Relaxed surfaces of Zr2P4O11F6 (P21/m)

Miller indices refer to the conventional cell with roughly a = 5.2 Å, b = 5.5 Å, c = 20.9 Å, beta = 95.7°. A slab's termination, or an adsorbate's site, needn't be the most stable one. Unless it was free, the lattice is the bulk crystal's, which may come from another functional.

A (101) slab (36 F, 66 O, 24 P and 12 Zr atoms), relaxed in r2SCAN+rVV10 with the first 100 atoms held:
138
Lattice="5.4917 0 0 0 22.2124 0 0 0 35.1364" pbc="T T F"
F 4.119 10.715 11.947
P 1.373 15.896 12.402
O 0.113 16.73 12.355
O 2.633 16.73 12.355
O 2.859 1.32 12.597
O 5.379 1.32 12.597
P 4.119 2.153 12.55
F 4.119 14.158 12.592
F 1.373 7.334 13.005
F 1.373 10.369 13.216
O 4.119 19.128 13.269
Zr 1.373 0.11 13.369
O 4.119 3.303 13.52
F 1.373 15.254 13.814
P 4.119 13.521 14.004
O 2.869 12.676 14.053
O 5.369 12.676 14.053
P 4.119 20.292 14.231
O 2.857 21.117 14.168
O 5.38 21.117 14.168
P 1.373 6.501 14.282
O 0.1 5.738 14.362
O 2.646 5.738 14.362
F 1.373 18.527 14.402
F 4.119 8.375 14.683
Zr 1.373 11.468 14.785
O 4.119 14.673 14.97
O 1.373 1.294 15.074
Zr 4.119 4.499 15.259
F 1.373 7.592 15.361
F 4.119 19.653 15.642
O 2.846 10.23 15.682
O 5.392 10.23 15.682
P 4.119 9.467 15.762
P 1.373 17.888 15.813
O 0.111 17.063 15.876
O 2.635 17.063 15.876
P 1.373 2.447 16.04
O 0.123 3.291 15.991
O 2.623 3.291 15.991
F 4.119 0.714 16.23
O 1.373 12.664 16.524
Zr 4.119 15.858 16.675
F 4.119 5.598 16.828
O 1.373 19.052 16.775
F 4.119 8.633 17.04
O 0.113 14.648 17.447
O 2.633 14.648 17.447
F 1.373 1.809 17.452
P 1.373 13.814 17.494
P 4.119 0.072 17.642
F 4.119 12.076 17.685
O 2.859 21.45 17.689
O 5.379 21.45 17.689
F 1.373 5.253 18.097
F 1.373 8.288 18.308
O 4.119 17.046 18.361
Zr 1.373 20.24 18.461
O 4.119 1.222 18.613
F 1.373 13.172 18.907
O 2.869 10.595 19.145
O 5.369 10.595 19.145
P 4.119 11.439 19.096
P 4.119 18.21 19.323
O 2.857 19.035 19.261
O 5.38 19.035 19.261
P 1.373 4.419 19.374
O 0.1 3.656 19.454
O 2.646 3.656 19.454
F 1.373 16.445 19.494
F 4.119 6.294 19.775
Zr 1.373 9.387 19.877
O 4.119 12.592 20.062
O 1.373 21.425 20.167
Zr 4.119 2.418 20.351
F 1.373 5.511 20.453
F 4.119 17.572 20.734
O 2.846 8.148 20.774
O 5.392 8.148 20.774
P 4.119 7.385 20.854
P 1.373 15.807 20.905
O 0.111 14.982 20.968
O 2.635 14.982 20.968
P 1.373 0.365 21.132
O 0.123 1.209 21.083
O 2.623 1.209 21.083
F 4.119 20.844 21.322
O 1.373 10.583 21.616
Zr 4.119 13.776 21.767
F 4.119 3.517 21.92
O 1.373 16.97 21.868
F 4.119 6.551 22.132
O 0.113 12.566 22.539
O 2.633 12.566 22.539
F 1.373 21.94 22.544
P 1.373 11.732 22.586
P 4.119 20.202 22.735
O 2.859 19.369 22.782
O 5.379 19.369 22.782
F 1.373 3.171 23.189
F 4.119 16.251 7.487
F 1.373 12.452 8.134
P 4.119 15.624 8.891
O 2.865 14.784 8.972
O 5.372 14.784 8.972
F 1.373 20.619 9.3
F 4.119 10.444 9.6
Zr 1.373 13.56 9.684
O 4.119 16.783 9.859
O 2.845 12.309 10.587
O 5.393 12.309 10.587
P 4.119 11.546 10.661
P 1.373 19.986 10.704
O 0.112 19.159 10.784
O 2.634 19.159 10.784
F 4.119 2.799 11.147
O 1.373 14.743 11.439
Zr 4.119 17.94 11.574
O 1.373 21.149 11.675
O 4.119 14.949 23.462
Zr 1.373 18.158 23.563
O 4.119 21.356 23.698
F 1.373 11.087 23.989
P 4.119 16.112 24.432
O 2.857 16.939 24.352
O 5.38 16.939 24.352
O 0.099 1.577 24.549
O 2.647 1.577 24.549
P 1.373 2.339 24.476
O 1.373 19.316 25.277
Zr 4.119 0.326 25.453
F 1.373 3.442 25.536
F 4.119 15.479 25.836
P 1.373 20.475 26.246
O 0.12 21.314 26.164
O 2.626 21.314 26.164
F 4.119 1.434 27.002
F 1.373 19.847 27.65

A (100) slab (24 F, 44 O, 16 P and 8 Zr atoms), relaxed in r2SCAN+rVV10 with the first 42 atoms held:
92
Lattice="5.4917 0 0 0 20.7649 0 0 0 28.1867" pbc="T T F"
Zr 1.373 1.574 11.698
P 4.119 11.232 11.723
O 1.373 14.519 11.678
F 1.373 9.317 11.794
O 0.113 16.669 12.086
O 2.633 16.669 12.086
P 1.373 15.872 12.336
O 4.119 19.218 12.384
Zr 4.119 6.293 12.454
O 2.857 0.602 12.769
O 5.38 0.602 12.769
F 4.119 14.234 12.947
P 4.119 20.582 13.032
O 1.373 3.141 13.061
F 4.119 10.737 13.166
O 0.123 5.301 13.46
O 2.623 5.301 13.46
F 1.373 18.913 13.631
P 1.373 4.495 13.714
F 4.119 7.744 13.706
F 1.373 15.596 13.863
F 4.119 2.861 14.324
F 1.373 10.714 14.481
P 4.119 13.962 14.472
F 4.119 20.309 14.556
O 2.869 13.156 14.727
O 5.369 13.156 14.727
F 1.373 7.72 15.02
O 4.119 15.317 15.126
F 1.373 4.223 15.239
P 1.373 18.64 15.155
O 0.111 17.855 15.418
O 2.635 17.855 15.418
Zr 1.373 12.164 15.733
O 1.373 20.004 15.802
P 4.119 2.585 15.85
O 2.859 1.789 16.1
O 5.379 1.789 16.1
F 4.119 9.14 16.392
O 4.119 3.938 16.509
P 1.373 7.225 16.463
Zr 4.119 16.883 16.489
F 4.119 15.011 7.484
F 1.373 19.686 8.17
F 4.119 3.635 8.866
P 4.119 14.739 8.998
F 1.373 11.451 9.081
O 2.866 13.94 9.275
O 5.372 13.94 9.275
F 1.373 8.487 9.574
O 4.119 16.094 9.663
P 1.373 19.417 9.687
O 0.112 18.632 9.965
O 2.634 18.632 9.965
O 1.373 0.015 10.344
Zr 1.373 12.942 10.276
P 4.119 3.362 10.384
O 2.859 2.565 10.651
O 5.379 2.565 10.651
F 4.119 9.903 10.949
P 1.373 7.994 11.016
Zr 4.119 17.652 11.034
O 4.119 4.715 11.052
O 0.102 7.27 11.276
O 2.644 7.27 11.276
O 2.846 11.951 11.458
O 5.391 11.951 11.458
O 0.1 6.506 16.729
O 2.646 6.506 16.729
O 2.847 11.188 16.91
O 5.39 11.188 16.91
O 1.373 13.742 17.135
Zr 1.373 0.805 17.152
F 1.373 8.554 17.238
P 4.119 10.463 17.171
O 0.113 15.892 17.536
O 2.633 15.892 17.536
P 1.373 15.095 17.803
O 4.119 18.442 17.843
Zr 4.119 5.515 17.91
O 2.858 20.59 18.222
O 5.38 20.59 18.222
O 1.373 2.363 18.524
P 4.119 19.805 18.5
F 4.119 9.97 18.613
O 0.12 4.517 18.911
O 2.626 4.517 18.911
F 4.119 7.007 19.106
P 1.373 3.718 19.189
F 1.373 14.822 19.321
F 4.119 19.536 20.017
F 1.373 3.446 20.703

A (10-1) slab (24 F, 44 O, 16 P and 8 Zr atoms), relaxed in r2SCAN+rVV10 with the first 44 atoms held:
92
Lattice="5.4917 0 0 0 20.7243 0 0 0 28.7918" pbc="T T F"
Zr 4.119 19.067 11.966
O 0.123 7.096 12.088
O 2.623 7.096 12.088
O 1.373 4.907 12.271
P 1.373 6.385 12.546
Zr 1.373 14.315 12.477
O 2.857 2.38 12.656
O 5.38 2.38 12.656
O 4.119 0.206 12.85
F 1.373 9.84 12.958
P 4.119 1.692 13.116
O 0.113 18.392 13.233
O 2.633 18.392 13.233
O 1.373 16.211 13.404
F 4.119 4.969 13.563
P 1.373 17.689 13.684
F 4.119 11.571 13.908
O 2.846 13.677 13.867
O 5.392 13.677 13.867
F 1.373 0.239 14.133
F 1.373 6.524 14.088
P 4.119 13.052 14.312
P 1.373 9.741 14.48
F 4.119 1.83 14.659
F 4.119 16.269 14.703
O 0.1 9.116 14.925
O 2.646 9.116 14.925
F 1.373 11.222 14.883
P 4.119 5.104 15.108
F 1.373 17.824 15.229
O 4.119 6.582 15.388
O 2.859 4.401 15.559
O 5.379 4.401 15.559
P 1.373 0.376 15.675
F 4.119 12.954 15.834
O 1.373 1.863 15.942
O 0.111 20.413 16.135
O 2.635 20.413 16.135
P 4.119 16.408 16.246
Zr 4.119 8.478 16.315
O 4.119 17.887 16.521
O 2.869 15.697 16.704
O 5.369 15.697 16.704
Zr 1.373 3.727 16.826
F 1.373 9.273 7.558
F 4.119 4.279 8.09
F 1.373 20.27 8.662
P 1.373 9.086 9.077
F 4.119 15.583 9.235
O 0.1 8.424 9.467
O 2.646 8.424 9.467
P 4.119 4.414 9.626
F 1.373 10.534 9.562
O 4.119 5.893 9.918
O 2.859 3.714 10.091
O 5.379 3.714 10.091
P 1.373 20.412 10.197
O 1.373 1.177 10.467
O 0.111 19.731 10.672
O 2.635 19.731 10.672
P 4.119 15.72 10.769
Zr 4.119 7.783 10.864
O 4.119 17.204 11.05
O 2.865 15.023 11.244
O 5.373 15.023 11.244
Zr 1.373 3.035 11.362
F 4.119 9.505 11.696
F 1.373 12.575 11.686
F 4.119 10.218 17.106
F 1.373 13.288 17.096
Zr 4.119 19.758 17.43
O 0.119 7.77 17.548
O 2.627 7.77 17.548
O 1.373 5.59 17.742
Zr 1.373 15.01 17.927
P 1.373 7.073 18.022
O 2.857 3.062 18.119
O 5.38 3.062 18.119
O 4.119 0.892 18.325
P 4.119 2.381 18.595
O 0.113 19.079 18.7
O 2.633 19.079 18.7
O 1.373 16.9 18.874
F 4.119 12.259 19.23
P 1.373 18.379 19.165
O 2.846 14.369 19.325
O 5.392 14.369 19.325
F 1.373 7.21 19.557
P 4.119 13.707 19.715
F 4.119 2.523 20.129
F 1.373 18.514 20.702
F 4.119 13.52 21.234
